Relaxed structures: amorphous Ge35Sb15S50

A learned potential made each cell by melting and quenching, and DFT then relaxed it at 0 K.

A cell of the glass, with its volume free (Ge34S48Sb14), relaxed in r2SCAN+rVV10:
96
Lattice="13.5817 0 0 0 13.5817 0 0 0 13.5817" pbc="T T T"
Ge 6.522 6.994 0.221
Ge 12.292 12.884 0.206
S 12.98 1.503 0.293
S 4.727 3.991 0.512
Ge 6.908 3.814 0.716
S 7.346 11.643 0.708
Sb 10.246 2.262 0.986
Sb 11.908 8.3 1.037
Sb 1.188 9.04 1.006
S 3.836 11.566 0.958
S 5.189 8.613 1.301
S 7.708 5.694 1.693
Sb 10.252 13.085 1.933
S 7.787 2.209 2.024
Ge 1.177 4.728 2.065
S 12.552 5.118 2.276
S 8.746 9.18 2.717
S 11.681 10.23 2.673
S 1.851 2.788 2.962
Ge 0.3 10.34 3.101
Sb 7.511 11.325 3.091
S 0.779 12.554 3.126
S 2.142 6.418 3.227
S 4.859 0.324 3.392
Ge 5.658 9.427 3.408
Sb 11.341 3.317 3.508
S 5.44 3.932 3.94
Ge 7.774 3.844 3.988
S 10.982 0.334 4.172
S 3.66 10.182 4.237
Ge 0.186 2.761 4.471
Ge 5.427 1.919 4.786
Ge 12.934 13.006 4.771
Sb 6.326 7.305 4.863
Sb 9.042 8.29 5.003
Ge 0.899 6.39 5.093
S 12.57 7.575 5.055
Ge 3.484 13.245 5.206
S 7.709 1.586 5.308
Ge 0.007 9.591 5.473
S 0.342 1.055 5.951
S 0.484 4.399 6.019
S 12.255 11.327 6.067
S 8.774 10.421 6.249
S 5.575 12.202 6.319
Ge 4.329 10.241 6.385
S 4.033 1.704 6.473
S 2.409 7.26 6.538
S 7.286 4.623 6.918
Ge 5.719 8.393 7.184
Ge 8.262 2.604 7.305
Ge 1.257 8.97 7.538
S 2.539 10.872 7.535
Ge 4.947 4.447 7.63
S 10.669 5.549 7.809
Ge 8.597 6.535 7.76
Sb 10.919 2.583 8.02
Ge 7.563 9.85 8.062
S 10.379 0.124 8.55
Ge 5.698 13.033 8.473
Sb 4.47 6.94 9.004
Ge 6.918 1.569 9.061
Sb 3.161 13.377 9.314
S 12.416 10.998 9.441
S 7.114 11.581 9.439
S 1.873 4.432 9.548
S 9.12 9.025 9.507
S 5.439 3.181 9.617
S 7.95 5.787 9.923
S 0.018 0.713 10.138
Sb 13.55 5.987 10.058
Ge 10.473 5.525 10.169
Sb 1.542 8.41 10.221
Ge 11.743 13.003 10.159
S 10.461 3.166 10.332
S 5.585 8.387 10.715
Ge 7.729 7.858 10.818
S 3.511 11.526 10.898
Ge 4.013 1.687 11.095
Ge 13.081 9.882 11.277
Ge 2.304 3.493 11.508
Sb 7.892 1.377 11.592
Ge 0.662 1.71 12.037
S 10.712 12.852 12.12
S 7.886 3.788 12.299
Ge 5.002 5.529 12.273
S 11.286 9.026 12.334
S 5.64 0.856 12.422
S 13.243 5.62 12.473
S 3.071 6.859 12.846
Ge 2.583 12.14 12.836
S 8.312 8.095 12.932
S 2.537 0.78 13.036
Ge 1.73 5.157 13.23
Ge 0.402 11.158 13.161
Ge 5.56 10.515 13.3

A cell of the glass, with its volume free (Ge35S51Sb16), relaxed in r2SCAN+rVV10:
102
Lattice="13.716 0 0 0 13.716 0 0 0 13.716" pbc="T T T"
S 6.919 1.384 0
Ge 0.715 12.773 0.239
S 6.852 9.325 0.433
S 11.247 5.316 0.771
Sb 10.792 10.254 1.056
S 5.007 12.255 1.216
Sb 9.072 6.45 1.27
Sb 2.11 6.903 1.363
Ge 5.398 0.741 1.498
Ge 3.468 2.292 1.525
S 13.54 8.162 1.653
S 1.645 0.854 1.847
Sb 8.701 12.112 1.852
S 6.553 4.237 2.063
S 0.961 4.918 2.157
Ge 13.228 2.06 2.305
S 12.507 13.533 2.44
Ge 4.487 5.099 2.729
Sb 12.515 6.1 2.73
S 9.805 2.205 2.882
S 10.246 7.981 2.916
S 1.992 10.908 2.851
Ge 10.367 0.06 3.134
S 6.481 0.657 3.49
S 3.532 3.159 3.549
S 2.929 7.815 4.134
Sb 6.638 8.447 4.294
Sb 1.949 13.134 4.259
Ge 8.132 2.608 4.437
Sb 7.635 11.14 4.35
Sb 4.881 12.693 4.606
Ge 1.95 9.784 4.719
S 5.463 5.644 4.847
Ge 9.103 7.668 4.896
S 11.842 10.134 4.887
S 9.625 5.534 5.382
Ge 10.373 13.478 5.623
Ge 3.736 6.582 5.87
Ge 13.598 9.239 5.857
S 13.27 7.028 5.952
S 1.842 1.556 6.107
S 2.894 11.227 6.205
S 9.04 1.435 6.345
S 12.426 3.319 6.251
S 12.549 13.308 6.297
Ge 10.36 9.204 6.411
S 5.246 2.55 6.512
Sb 9.009 11.459 6.799
Ge 13.501 1.496 6.979
Ge 6.283 9.08 7.005
Sb 5.848 0.293 7.073
Sb 7.815 4.998 7.067
S 2.599 5.121 7.116
S 4.21 8.026 7.477
Ge 3.271 2.608 7.794
S 7.754 7.407 7.856
S 0.089 9.841 7.996
Ge 1.262 11.881 7.992
Ge 12.087 4.45 8.15
Sb 13.499 6.717 8.375
S 3.885 0.168 8.68
Ge 11.217 8.114 8.661
S 13.619 1.16 9.195
Sb 9.647 4.235 9.232
Ge 3.469 6.12 9.225
Ge 4.657 11.245 9.373
S 5.456 4.784 9.498
Ge 13.401 3.27 9.858
Sb 8.02 12.766 9.948
S 10.358 13.583 9.914
S 10.092 6.505 10.102
S 2.38 11.227 10.056
S 7.053 1.392 10.16
Ge 8.021 7.929 10.224
S 10.809 9.651 10.248
S 1.704 4.136 10.311
S 5.643 9.232 10.391
Ge 5.004 0.696 10.631
Ge 12.668 11.006 10.647
Ge 2.283 8.996 10.992
Ge 6.539 5.985 11.101
S 5.229 12.306 11.451
S 12.321 3.67 11.808
S 3.487 1.527 11.97
S 0.257 9.599 12.094
Ge 10.273 13.263 12.134
S 0.199 0.57 12.33
S 7.793 4.534 12.354
S 8.314 12.259 12.359
Ge 1.193 4.171 12.607
S 1.296 6.556 12.642
S 4.903 6.628 12.587
Ge 5.367 8.812 12.569
S 11.772 11.736 12.846
Ge 3.777 3.593 13.046
Ge 12.866 7.626 13.002
Sb 9.021 8.697 13.067
S 3.395 9.748 13.156
Ge 3.48 12.201 13.214
S 10.337 1.326 13.391
Ge 12.535 1.974 13.439
Ge 6.235 3.536 13.668

A cell of the glass, with its volume free (Ge34S48Sb14), relaxed in r2SCAN+rVV10:
96
Lattice="13.5003 0 0 0 13.5003 0 0 0 13.5003" pbc="T T T"
S 8.756 5.521 0.11
Sb 13.001 6.183 0.362
S 7.807 1.938 0.454
Ge 4.56 10.934 0.52
Ge 2.955 2.536 0.896
S 9.211 10.791 0.89
S 1.892 0.638 1.256
Ge 11.393 10.791 1.372
S 2.464 10.952 1.393
Ge 9.834 2.22 1.526
S 1.591 4.16 1.633
S 12.192 12.849 1.574
Ge 6.061 0.531 1.728
S 3.074 7.493 1.663
Sb 9.819 7.736 1.743
S 4.87 2.632 1.979
Sb 0.616 8.254 2.102
S 5.916 10.458 2.218
Ge 6.05 8.117 2.709
Ge 10.508 0.187 2.83
S 10.967 5.748 2.885
Sb 8.302 12.081 2.856
Ge 12.84 2.635 3.05
Ge 2.976 5.478 3.062
S 11.467 9.302 3.056
Sb 9.094 4.181 3.233
Ge 1.297 1.115 3.382
Ge 2.86 11.529 3.528
S 4.529 12.967 4.027
S 0.995 6.472 4.097
S 7.993 8.208 4.061
S 0.929 12.49 4.253
S 11.663 1.151 4.671
Ge 3.389 1.377 4.739
Ge 0.028 4.411 4.716
Ge 5.052 8.975 4.818
S 2.873 9.712 4.813
S 8.218 0.9 4.853
Ge 8.173 10.263 4.908
Sb 5.165 3.425 5.06
Sb 9.951 2.697 5.653
S 1.864 3.824 5.91
S 11.004 7.916 5.864
S 4.472 7.087 5.995
S 6.235 10.486 6.066
S 11.869 4.713 6.214
Ge 6.667 1.563 6.303
S 8.184 5.627 6.542
Ge 9.987 9.816 6.516
S 11.464 11.495 6.746
Ge 2.019 12.019 6.818
S 2.928 0.755 6.941
Ge 6.123 6.219 7.215
Ge 1.01 2.234 7.468
S 4.985 4.221 7.492
Ge 9.759 7.028 7.466
S 7.842 2.251 8.218
Ge 2.865 5.388 8.207
Ge 6.757 0.246 8.308
S 8.966 8.922 8.342
S 13.455 8.98 8.429
Ge 12.706 4.854 8.451
S 8.254 12.066 8.501
S 3.585 10.479 8.567
Ge 12.554 10.958 8.676
S 0.68 12.573 8.776
S 10.897 6.129 9.113
Ge 10.286 13.351 9.089
S 2.454 3.16 9.204
Ge 5.826 7.109 9.455
Ge 2.001 8.575 9.479
S 11.591 2.912 9.575
Sb 5.651 9.793 9.863
S 4.196 5.791 10.179
S 5.675 13.434 10.196
S 11.182 11.483 10.311
S 7.635 6.17 10.404
Ge 2.591 11.826 10.389
Ge 7.544 12.087 10.891
S 9.294 0.339 11.307
Sb 12.935 1.735 11.28
Ge 1.515 3.523 11.291
S 1.879 9.867 11.439
Sb 7.889 2.359 11.499
Sb 10.023 4.365 11.529
Sb 1.315 6.257 11.635
S 3.341 2.56 12.211
Ge 4.662 9.149 12.272
Ge 7.076 6.509 12.549
Sb 11.221 8.075 12.627
S 6.945 8.7 12.795
Ge 3.581 6.949 12.949
S 12.717 9.956 13.301
S 5.135 12.97 13.309
S 5.255 5.493 13.373
Sb 11.771 3.221 13.492

A cell of the glass, with its volume free (Ge36S52Sb16), relaxed in r2SCAN+rVV10:
104
Lattice="14.0435 0 0 0 14.0435 0 0 0 14.0435" pbc="T T T"
S 2.78 8.009 0.215
S 3.801 0.016 0.435
Sb 7.206 1.142 0.431
S 12.193 10.623 0.381
Ge 0.502 4.385 1.222
Ge 3.979 6.394 1.241
S 12.839 2.944 1.295
S 8.972 9.287 1.358
S 11.564 13.911 1.429
Ge 7.564 5.862 1.715
S 0.08 6.486 1.71
S 5.887 7.47 1.705
Sb 9.266 13.402 2.345
S 2.267 3.76 2.722
S 10.238 4.508 2.973
Sb 10.175 10.747 3.003
S 0.647 0.642 3.14
S 11.529 8.147 3.272
S 6.785 11.694 3.314
Ge 11.96 3.218 3.374
Sb 6.598 3.802 3.404
Sb 13.617 9.421 3.361
Ge 12.572 13.903 3.399
Ge 3.151 5.92 3.56
S 3.363 12.904 3.699
S 3.038 9.472 3.816
Ge 0.954 2.554 4.216
S 11.434 1.414 4.599
S 13.526 4.178 4.645
S 8.541 6.904 4.635
Ge 5.352 12.715 4.644
Sb 12.447 11.65 4.92
Sb 8.846 4.445 5.035
Ge 5.077 5.261 4.985
Ge 2.224 7.78 5.062
Sb 8.215 10.655 5.13
S 6.12 0.703 5.155
Ge 2.872 11.275 5.184
Ge 11.012 7.247 5.403
Sb 6.245 7.649 5.513
S 0.149 8.431 5.561
S 2.246 2.102 5.938
S 9.263 12.792 5.936
S 10.762 9.347 6.333
S 4.803 11.392 6.38
Ge 0.752 11.876 6.409
Ge 7.602 0.061 6.701
S 3.432 7.926 7.022
Ge 1.358 0.283 7.079
Sb 4.44 4.041 7.31
S 8.592 1.868 7.544
S 0.56 6.143 7.674
S 12.466 3.164 7.951
Ge 6.948 7.15 8.094
S 3.3 0.125 8.214
Ge 2.778 6.016 8.162
S 1.33 10.815 8.313
S 9.148 6.731 8.438
S 6.53 13.354 8.49
S 6.286 5.026 8.581
S 8.421 10.442 8.633
S 11.984 11.736 8.589
Ge 14.007 1.687 8.66
Sb 10.356 8.903 8.737
Ge 11.169 13.956 8.673
Ge 13.855 4.548 9.009
Sb 6.401 9.449 9.545
S 1.469 3.151 9.552
Sb 7.815 1.01 9.775
Ge 13.777 11.336 9.834
S 9.646 13.57 10.335
Ge 2.739 0.025 10.371
S 12.883 0.839 10.452
Ge 2.644 6.555 10.654
S 3.004 8.727 10.766
S 12.901 5.306 10.86
S 13.345 9.568 11.11
Ge 0.437 13.385 11.061
S 4.007 1.656 11.239
S 3.387 12.041 11.276
Ge 10.237 6.837 11.396
S 9.671 4.505 11.532
Sb 5.861 12.31 11.545
Ge 7.294 5.114 11.597
S 4.435 5.87 11.933
S 9.756 9.997 11.875
Ge 7.57 9.27 12.017
Ge 0.658 5.91 12.095
S 8.14 7.148 12.633
Ge 4.398 8.325 12.645
Ge 5.183 0.522 12.824
S 9.134 1.804 13.153
S 1.343 4.026 13.223
S 0.524 13.247 13.236
Ge 0.159 10.035 13.267
Ge 4.238 4.283 13.727
S 11.36 7.093 13.66
Ge 13.724 7.519 13.734
Ge 2.661 12.16 13.69
Sb 8.507 12.707 13.711
Ge 9.406 3.993 13.819
Ge 10.587 9.248 13.843
S 6.768 4.39 13.877
Sb 6.348 10.762 13.925

A cell of the glass, with its volume free (Ge34S48Sb14), relaxed in r2SCAN+rVV10:
96
Lattice="13.5054 0 0 0 13.5054 0 0 0 13.5054" pbc="T T T"
Ge 11.166 9.911 0.043
Ge 2.865 7.764 0.565
S 0.81 9.106 0.637
Ge 2.555 2.081 0.842
Sb 11.857 4.337 0.814
S 5.703 10.608 0.783
S 9.984 5.944 0.9
Ge 6.76 1.531 1.266
S 11.345 0.12 1.48
S 1.874 4.131 1.497
Sb 6.557 6.756 1.45
S 7.803 3.383 1.968
Ge 13.433 7.393 1.995
S 11.439 8.995 2.139
Ge 7.797 10.744 2.062
S 2.473 0.368 2.218
Sb 4.754 8.822 2.425
Ge 10.188 7.123 2.812
S 8.131 8.166 2.832
Sb 1.579 10.298 2.83
Sb 6.237 13.253 3.204
S 12.954 11.555 3.441
S 4.549 3.145 3.508
S 1.05 8.167 3.877
Ge 6.8 3.454 4.011
Ge 3.853 0.874 4.078
S 12.705 4.889 4.235
S 4.763 6.589 4.18
Ge 2.925 4.859 4.252
S 9.85 11.476 4.825
S 1.502 2.418 4.884
Ge 11.783 10.071 4.957
S 6.403 10.255 5.045
Sb 7.656 1.224 5.228
Sb 7.036 5.831 5.305
Ge 11.201 6.409 5.288
Ge 0.573 12.79 5.347
S 9.572 4.619 5.492
S 2.372 11.039 5.549
Ge 13.135 3.283 5.669
Ge 8.415 10.26 5.972
Ge 3.748 7.55 6.206
S 11.701 1.648 6.29
S 3.402 5.193 6.708
S 9.308 8.373 6.745
S 12.729 11.4 6.896
Ge 2.427 2.533 7.11
S 0.579 8.102 7.14
Sb 5.535 1.761 7.164
Ge 5.328 10.257 7.189
Ge 5.605 4.525 7.272
Ge 1.153 10.251 7.261
Sb 9.31 3.236 7.56
S 5.597 7.935 7.691
S 0.355 3.759 7.806
S 1.688 0.275 7.859
S 7.612 10.997 8.024
Ge 12.519 1.942 8.487
Ge 3.591 12.5 8.559
S 8.327 5.197 8.711
S 11.719 6.374 9.015
Sb 8.105 8.7 8.966
S 2.193 10.692 9.162
Ge 0.082 7.536 9.276
Ge 13.382 13.18 9.281
S 10.838 2.982 9.503
Sb 7.039 1.307 9.606
S 3.536 3.155 9.943
Sb 5.077 5.146 9.879
S 1.87 6.432 9.959
S 10.063 10.032 10.062
Sb 7.531 3.97 10.734
S 13.297 9.252 10.67
S 6.39 10.454 10.722
Ge 4.771 1.57 11.041
S 3.481 13.172 11.017
Sb 1.077 4.317 11.069
Ge 10.745 6.109 11.124
Ge 8.547 11.575 11.251
Ge 1.177 0.137 11.447
Ge 11.277 8.598 11.425
S 11.175 13.18 11.658
S 3.642 8.703 12.111
S 12.803 5.722 12.441
Ge 5.747 9.248 12.458
S 7.181 7.554 12.705
S 0.896 1.924 12.806
S 10.326 3.1 12.809
S 0.867 11.969 12.978
S 7.971 0.578 13.066
S 4.906 4.558 13.097
Ge 2.666 5.284 13.134
Ge 10.198 0.954 13.267
Ge 4.82 2.34 13.4
Ge 12.202 12.162 13.433
S 9.001 10.61 13.451

A cell of the glass, with its volume free (Ge36S52Sb16), relaxed in r2SCAN+rVV10:
104
Lattice="13.863 0 0 0 13.863 0 0 0 13.863" pbc="T T T"
Ge 7 0.444 0.525
S 12.882 11.834 0.698
Sb 9.792 9.756 0.842
S 8.798 1.707 0.882
Ge 2.352 3.761 1.042
S 4.816 11.32 1.151
Ge 9.346 12.352 1.164
Sb 8.045 5.721 1.284
Sb 1.502 13.836 1.352
Ge 11.098 6.553 1.505
S 6.159 3.987 1.601
S 7.481 9.143 1.584
S 3.377 1.793 1.889
S 12.702 5.117 2.224
S 13.737 1.501 2.369
S 6.235 0.274 2.62
Ge 11.162 3.42 2.612
Ge 6.391 10.865 2.687
Ge 1.969 5.734 2.867
Ge 11.149 8.673 2.944
Sb 3.049 9.729 2.854
S 4.151 6.405 3.027
S 13.294 9.49 3.126
Sb 8.095 12.791 3.519
Sb 2.136 12.335 3.733
S 11.716 12.77 3.831
Sb 9.082 5.054 3.859
S 5.141 9.918 4.249
Ge 12.877 0.779 4.342
S 1.659 3.804 4.373
Sb 3.31 1.822 4.451
Sb 7.868 2.601 4.53
Ge 13.532 11.535 4.508
Ge 0.372 7.795 4.624
S 11.691 2.609 4.77
S 10.128 9.435 4.828
Sb 7.375 7.145 4.928
Ge 5.054 5.837 5.002
S 2.165 9.11 5.172
Ge 5.455 3.439 5.283
S 0.357 0.23 5.92
S 5.689 13.544 6.144
Ge 1.928 4.516 6.551
Ge 11.074 8.628 6.706
Sb 6.939 11.528 6.746
S 13.311 8.576 6.81
Ge 0.363 10.841 6.84
Sb 9.392 3.082 6.928
Sb 3.573 6.413 7.141
S 13.67 4.659 7.233
S 10.53 6.526 7.217
S 2.847 2.399 7.324
S 8.505 0.95 7.723
S 4.96 10.359 7.657
Sb 8.149 6.893 7.815
Ge 6.209 1.052 7.94
Sb 5.164 3.668 7.996
S 7.75 4.487 8.294
S 10.318 9.981 8.302
S 2.635 13.003 8.331
Ge 12.165 11.367 8.375
S 11.406 13.468 8.573
Ge 2.021 1.165 9.054
Ge 0.01 3.947 9.332
Ge 7.712 12.298 9.257
S 13.81 1.737 9.59
S 1.236 9.781 9.717
Ge 5.439 9.927 9.772
S 6.039 13.669 9.82
S 4.965 7.792 9.935
S 1.975 4.803 10.093
Ge 2.231 11.716 10.138
Ge 9.833 13.309 10.159
Ge 13.133 6.863 10.443
S 7.511 10.356 10.399
S 12.204 4.677 10.539
Ge 13.151 10.998 10.73
S 3.347 1.527 10.82
S 9.121 1.44 10.896
Ge 9.3 6.467 10.983
S 4.103 11.058 11.3
S 0.67 12.802 11.269
S 11.206 7.889 11.526
Ge 2.349 3.309 11.716
S 10.733 11.887 11.737
S 7.282 3.908 11.855
Ge 5.763 6.68 11.894
Sb 2.597 8.554 12.035
S 7.837 7.709 12.266
S 0.408 6.805 12.641
Ge 9.969 2.212 12.826
Ge 9.243 4.665 12.888
S 5.377 1.17 13.091
S 11.982 1.215 13.14
S 3.824 4.403 13.073
Ge 13.363 10.138 13.112
S 0.848 3.017 13.307
Ge 5.873 3.308 13.427
S 7.713 12.447 13.433
Ge 12.421 7.844 13.524
Ge 6.032 9.914 13.473
S 4.571 7.983 13.628
Ge 11.243 13.057 13.626
S 1.679 10.126 13.669
